Relaxed surfaces of GaB6 (C2/m)

Miller indices refer to the conventional cell with roughly a = 8.5 Å, b = 4.9 Å, c = 24.8 Å, beta = 91.9°. A slab's termination, or an adsorbate's site, needn't be the most stable one. Unless it was free, the lattice is the bulk crystal's, which may come from another functional.

A (001) slab (48 B and 8 Ga atoms), relaxed in r2SCAN:
56
Lattice="4.8765 0 0 -2.4361 4.2244 0 0 0 36.1474" pbc="T T F"
Ga 4.787 0.052 6.72
Ga -0.143 2.9 6.698
Ga 2.253 1.516 7.871
Ga -1.031 3.413 9.253
B 1.366 1.011 10.424
B 0.483 2.538 10.432
B 2.247 2.536 10.424
B -0.071 1.198 11.497
B 2.803 1.198 11.502
B 1.368 3.687 11.497
B 1.367 0.369 12.119
B -0.062 2.853 12.122
B 2.803 2.855 12.119
B 0.503 1.527 13.174
B 2.234 1.527 13.174
B 1.369 3.026 13.174
B -0.201 1.118 14.628
B 2.939 1.119 14.627
B 1.371 3.84 14.628
B -1.069 2.279 15.684
B -2.067 4.011 15.684
B -0.068 4.012 15.684
B 0.37 1.448 16.29
B 2.369 1.449 16.29
B 1.371 3.181 16.29
B 2.939 0.116 17.346
B 4.676 0.116 17.346
B 3.808 1.621 17.346
B -1.068 2.431 18.801
B -1.936 3.935 18.801
B -0.199 3.935 18.801
B 1.369 0.87 19.857
B 0.371 2.603 19.857
B 2.37 2.604 19.857
B 2.808 0.04 20.464
B 4.807 0.04 20.463
B 3.809 1.772 20.464
B 1.369 0.212 21.519
B -0.2 2.932 21.52
B 2.941 2.933 21.519
B 1.371 1.026 22.973
B 0.506 2.525 22.974
B 2.237 2.524 22.973
B -0.064 1.196 24.029
B 2.802 1.199 24.025
B 1.372 3.682 24.029
B -0.063 2.854 24.645
B 1.372 0.364 24.65
B 2.81 2.854 24.65
B 0.493 1.515 25.723
B 2.257 1.513 25.716
B 1.374 3.041 25.723
Ga 3.771 0.639 26.895
Ga 0.487 2.536 28.276
Ga 2.883 1.151 29.449
Ga -2.047 4 29.427
